Relaxed surfaces of BaCu2O2 (I41/amd)

Miller indices refer to the conventional cell with roughly a = 5.7 Å, c = 10.1 Å. A slab's termination, or an adsorbate's site, needn't be the most stable one. Unless it was free, the lattice is the bulk crystal's, which may come from another functional.

A (100) slab (12 Ba, 24 Cu and 24 O atoms), relaxed in r2SCAN with the first 24 atoms held:
60
Lattice="10.0343 0 0 0 11.4581 0 0 0 24.3936" pbc="T T F"
Cu 2.509 1.432 10.765
Cu 7.526 4.297 10.765
Cu 2.509 7.161 10.765
Cu 7.526 10.026 10.765
Cu 0 0 12.197
O 3.64 1.432 12.197
Ba 6.271 1.432 12.197
O 8.902 1.432 12.197
Cu 0 2.865 12.197
O 1.132 4.297 12.197
Ba 3.763 4.297 12.197
O 6.394 4.297 12.197
Cu 0 5.729 12.197
O 3.64 7.161 12.197
Ba 6.271 7.161 12.197
O 8.902 7.161 12.197
Cu 0 8.594 12.197
O 1.132 10.026 12.197
Ba 3.763 10.026 12.197
O 6.394 10.026 12.197
Cu 2.509 1.432 13.629
Cu 7.526 4.297 13.629
Cu 2.509 7.161 13.629
Cu 7.526 10.026 13.629
Cu 6.856 4.251 8.536
Cu 3.173 7.238 8.533
Cu 5.012 5.731 9.149
Cu 4.978 2.919 9.25
O 8.593 4.291 9.218
O 1.44 7.155 9.215
Cu 5.062 8.544 9.222
Ba 8.643 1.245 9.327
Ba 1.253 4.134 9.347
O 3.851 4.339 9.349
O 6.182 7.119 9.311
Cu 5.018 -0.001 9.36
Ba 8.78 7.34 9.364
O 3.972 9.975 9.432
Ba 1.385 10.208 9.356
O 1.207 1.459 9.479
O 6.062 1.483 9.465
O 8.816 10.014 9.464
O 1.207 7.135 14.915
O 6.062 7.111 14.928
O 8.816 10.038 14.929
Ba 8.78 1.254 15.03
O 3.851 4.255 15.044
Ba 1.253 4.46 15.047
Cu 5.018 8.595 15.034
Ba 1.385 9.844 15.038
O 3.972 10.077 14.961
O 6.182 1.475 15.083
Cu 4.978 5.675 15.144
Ba 8.643 7.348 15.066
Cu 5.062 0.049 15.171
O 1.44 1.439 15.178
Cu 5.012 2.862 15.245
O 8.593 4.302 15.176
Cu 3.173 1.355 15.86
Cu 6.856 4.342 15.858

A (100) slab with CO added as an adsorbate (12 Ba, 1 C, 24 Cu and 25 O atoms), relaxed in r2SCAN with the first 38 atoms held:
62
Lattice="10.0343 0 0 0 11.4581 0 0 0 24.3936" pbc="T T F"
Cu 6.856 4.251 7.286
Cu 3.173 7.238 7.283
Cu 5.012 5.731 7.899
Cu 4.978 2.919 8
O 8.593 4.291 7.968
O 1.44 7.155 7.965
Cu 5.062 8.544 7.972
Cu 5.018 -0.001 8.11
Ba 8.643 1.245 8.077
Ba 1.253 4.134 8.097
O 3.851 4.339 8.099
O 6.182 7.119 8.061
Ba 8.78 7.34 8.114
Ba 1.385 10.208 8.106
O 1.207 1.459 8.229
O 6.062 1.483 8.215
O 3.972 9.975 8.182
O 8.816 10.014 8.214
Cu 2.509 1.432 9.515
Cu 7.526 4.297 9.515
Cu 2.509 7.161 9.515
Cu 7.526 10.026 9.515
Cu 0 0 10.947
O 3.64 1.432 10.947
Ba 6.271 1.432 10.947
O 8.902 1.432 10.947
Cu 0 2.865 10.947
O 1.132 4.297 10.947
Ba 3.763 4.297 10.947
O 6.394 4.297 10.947
Cu 0 5.729 10.947
O 3.64 7.161 10.947
Ba 6.271 7.161 10.947
O 8.902 7.161 10.947
Cu 0 8.594 10.947
O 1.132 10.026 10.947
Ba 3.763 10.026 10.947
O 6.394 10.026 10.947
Cu 2.169 1.441 12.115
Cu 7.608 4.297 12.332
Cu 2.371 7.133 12.288
Cu 7.684 10.029 12.272
O 8.911 10.029 13.631
O 3.891 4.252 13.705
O 1.166 7.117 13.653
O 6.112 7.123 13.651
O 4.008 10.077 13.702
Ba 8.791 1.209 13.761
O 1.333 1.468 13.822
O 6.215 1.469 13.801
Ba 1.308 4.444 13.802
Cu 5.034 5.675 13.794
Ba 8.662 7.385 13.809
Cu 5.071 8.607 13.777
Ba 1.441 9.825 13.798
Cu 5.083 0.057 13.891
Cu 5.031 2.84 13.888
O 8.643 4.295 13.864
Cu 3.137 1.38 14.27
Cu 7.104 4.303 14.836
C 5.975 4.353 16.191
O 5.225 4.405 17.053

A (100) slab with CO added as an adsorbate (12 Ba, 1 C, 24 Cu and 25 O atoms), relaxed in r2SCAN with the first 38 atoms held:
62
Lattice="10.0343 0 0 0 11.4581 0 0 0 24.3936" pbc="T T F"
Cu 6.856 4.251 7.286
Cu 3.173 7.238 7.283
Cu 5.012 5.731 7.899
Cu 4.978 2.919 8
O 8.593 4.291 7.968
O 1.44 7.155 7.965
Cu 5.062 8.544 7.972
Cu 5.018 -0.001 8.11
Ba 8.643 1.245 8.077
Ba 1.253 4.134 8.097
O 3.851 4.339 8.099
O 6.182 7.119 8.061
Ba 8.78 7.34 8.114
Ba 1.385 10.208 8.106
O 1.207 1.459 8.229
O 6.062 1.483 8.215
O 3.972 9.975 8.182
O 8.816 10.014 8.214
Cu 2.509 1.432 9.515
Cu 7.526 4.297 9.515
Cu 2.509 7.161 9.515
Cu 7.526 10.026 9.515
Cu 0 0 10.947
O 3.64 1.432 10.947
Ba 6.271 1.432 10.947
O 8.902 1.432 10.947
Cu 0 2.865 10.947
O 1.132 4.297 10.947
Ba 3.763 4.297 10.947
O 6.394 4.297 10.947
Cu 0 5.729 10.947
O 3.64 7.161 10.947
Ba 6.271 7.161 10.947
O 8.902 7.161 10.947
Cu 0 8.594 10.947
O 1.132 10.026 10.947
Ba 3.763 10.026 10.947
O 6.394 10.026 10.947
Cu 2.252 1.48 12.182
Cu 7.758 4.431 12.197
Cu 2.356 7.119 12.269
Cu 7.688 9.982 12.263
O 3.782 4.315 13.614
O 1.122 7.115 13.617
O 6.068 7.112 13.607
Ba 8.91 1.052 13.745
Cu 4.927 5.717 13.739
O 8.864 9.971 13.661
O 4.126 10.164 13.735
O 1.327 1.607 13.807
Ba 1.265 4.458 13.846
O 8.712 4.678 13.795
Cu 5.001 8.536 13.771
Ba 1.338 9.626 13.827
Ba 8.558 7.281 13.963
Cu 5.002 3.116 14.174
Cu 3.012 1.224 14.468
Cu 7.427 3.599 14.455
O 6.47 2.037 14.665
C 3.937 10.835 14.908
Cu 5.191 0.788 14.952
O 3.243 10.306 15.793

A (100) slab (12 Ba, 24 Cu and 24 O atoms), relaxed in r2SCAN with the first 38 atoms held:
60
Lattice="10.0343 0 0 0 11.4581 0 0 0 24.3936" pbc="T T F"
Cu 6.856 4.251 7.286
Cu 3.173 7.238 7.283
Cu 5.012 5.731 7.899
Cu 4.978 2.919 8
O 8.593 4.291 7.968
O 1.44 7.155 7.965
Cu 5.062 8.544 7.972
Cu 5.018 -0.001 8.11
Ba 8.643 1.245 8.077
Ba 1.253 4.134 8.097
O 3.851 4.339 8.099
O 6.182 7.119 8.061
Ba 8.78 7.34 8.114
Ba 1.385 10.208 8.106
O 1.207 1.459 8.229
O 6.062 1.483 8.215
O 3.972 9.975 8.182
O 8.816 10.014 8.214
Cu 2.509 1.432 9.515
Cu 7.526 4.297 9.515
Cu 2.509 7.161 9.515
Cu 7.526 10.026 9.515
Cu 0 0 10.947
O 3.64 1.432 10.947
Ba 6.271 1.432 10.947
O 8.902 1.432 10.947
Cu 0 2.865 10.947
O 1.132 4.297 10.947
Ba 3.763 4.297 10.947
O 6.394 4.297 10.947
Cu 0 5.729 10.947
O 3.64 7.161 10.947
Ba 6.271 7.161 10.947
O 8.902 7.161 10.947
Cu 0 8.594 10.947
O 1.132 10.026 10.947
Ba 3.763 10.026 10.947
O 6.394 10.026 10.947
Cu 2.169 1.445 12.117
Cu 7.886 4.284 12.097
Cu 2.36 7.136 12.282
Cu 7.67 10.03 12.287
O 1.144 7.125 13.636
O 8.881 10.027 13.649
O 6.062 7.107 13.671
O 3.976 10.069 13.702
Ba 8.757 1.261 13.782
O 1.314 1.473 13.814
O 6.168 1.465 13.818
O 3.871 4.253 13.778
O 8.726 4.264 13.8
Ba 1.281 4.439 13.801
Ba 8.637 7.343 13.819
Cu 5.022 8.591 13.79
Ba 1.394 9.832 13.789
Cu 5.049 0.048 13.899
Cu 4.996 5.665 13.87
Cu 5.014 2.856 13.955
Cu 3.109 1.353 14.284
Cu 6.927 4.331 14.26

A (100) slab (12 Ba, 24 Cu and 24 O atoms), relaxed in HSE06+D4 with the first 38 atoms held:
60
Lattice="10.0343 0 0 0 11.4581 0 0 0 24.3936" pbc="T T F"
Cu 6.856 4.251 7.286
Cu 3.173 7.238 7.283
Cu 5.012 5.731 7.899
Cu 4.978 2.919 8
O 8.593 4.291 7.968
O 1.44 7.155 7.965
Cu 5.062 8.544 7.972
Cu 5.018 -0.001 8.11
Ba 8.643 1.245 8.077
Ba 1.253 4.134 8.097
O 3.851 4.339 8.099
O 6.182 7.119 8.061
Ba 8.78 7.34 8.114
Ba 1.385 10.208 8.106
O 1.207 1.459 8.229
O 6.062 1.483 8.215
O 3.972 9.975 8.182
O 8.816 10.014 8.214
Cu 2.509 1.432 9.515
Cu 7.526 4.297 9.515
Cu 2.509 7.161 9.515
Cu 7.526 10.026 9.515
Cu 0 0 10.947
O 3.64 1.432 10.947
Ba 6.271 1.432 10.947
O 8.902 1.432 10.947
Cu 0 2.865 10.947
O 1.132 4.297 10.947
Ba 3.763 4.297 10.947
O 6.394 4.297 10.947
Cu 0 5.729 10.947
O 3.64 7.161 10.947
Ba 6.271 7.161 10.947
O 8.902 7.161 10.947
Cu 0 8.594 10.947
O 1.132 10.026 10.947
Ba 3.763 10.026 10.947
O 6.394 10.026 10.947
Cu 2.228 1.461 12.166
Cu 7.817 4.288 12.157
Cu 2.375 7.135 12.294
Cu 7.658 10.034 12.297
O 1.138 7.13 13.64
O 6.069 7.11 13.638
Ba 8.777 1.248 13.749
O 3.863 4.252 13.725
O 8.889 10.035 13.652
O 3.961 10.096 13.684
O 1.312 1.497 13.818
O 6.179 1.481 13.767
O 8.724 4.289 13.812
Ba 1.265 4.45 13.778
Cu 4.971 5.684 13.833
Ba 8.642 7.357 13.781
Cu 5.018 8.604 13.778
Ba 1.385 9.809 13.751
Cu 5.078 0.047 13.869
Cu 5.012 2.861 13.901
Cu 3.086 1.288 14.382
Cu 6.938 4.363 14.375

A (100) slab with CO added as an adsorbate (12 Ba, 1 C, 24 Cu and 25 O atoms), relaxed in HSE06+D4 with the first 38 atoms held:
62
Lattice="10.0343 0 0 0 11.4581 0 0 0 24.3936" pbc="T T F"
Cu 6.856 4.251 7.286
Cu 3.173 7.238 7.283
Cu 5.012 5.731 7.899
Cu 4.978 2.919 8
O 8.593 4.291 7.968
O 1.44 7.155 7.965
Cu 5.062 8.544 7.972
Cu 5.018 -0.001 8.11
Ba 8.643 1.245 8.077
Ba 1.253 4.134 8.097
O 3.851 4.339 8.099
O 6.182 7.119 8.061
Ba 8.78 7.34 8.114
Ba 1.385 10.208 8.106
O 1.207 1.459 8.229
O 6.062 1.483 8.215
O 3.972 9.975 8.182
O 8.816 10.014 8.214
Cu 2.509 1.432 9.515
Cu 7.526 4.297 9.515
Cu 2.509 7.161 9.515
Cu 7.526 10.026 9.515
Cu 0 0 10.947
O 3.64 1.432 10.947
Ba 6.271 1.432 10.947
O 8.902 1.432 10.947
Cu 0 2.865 10.947
O 1.132 4.297 10.947
Ba 3.763 4.297 10.947
O 6.394 4.297 10.947
Cu 0 5.729 10.947
O 3.64 7.161 10.947
Ba 6.271 7.161 10.947
O 8.902 7.161 10.947
Cu 0 8.594 10.947
O 1.132 10.026 10.947
Ba 3.763 10.026 10.947
O 6.394 10.026 10.947
Cu 2.299 1.514 12.222
Cu 7.73 4.452 12.223
Cu 2.369 7.107 12.278
Cu 7.655 9.975 12.293
O 3.772 4.325 13.572
O 1.122 7.108 13.623
O 6.094 7.114 13.566
Ba 8.935 1.027 13.71
Cu 4.918 5.737 13.712
O 8.858 9.965 13.677
O 4.072 10.132 13.743
O 1.315 1.678 13.808
Ba 1.261 4.462 13.826
O 8.713 4.676 13.816
Cu 5.027 8.538 13.778
Ba 1.296 9.578 13.803
Ba 8.562 7.253 13.941
Cu 5.011 3.104 14.052
O 6.46 1.976 14.451
Cu 7.456 3.543 14.46
Cu 2.926 1.159 14.555
Cu 5.192 0.741 14.882
C 3.897 10.795 14.898
O 3.204 10.283 15.784
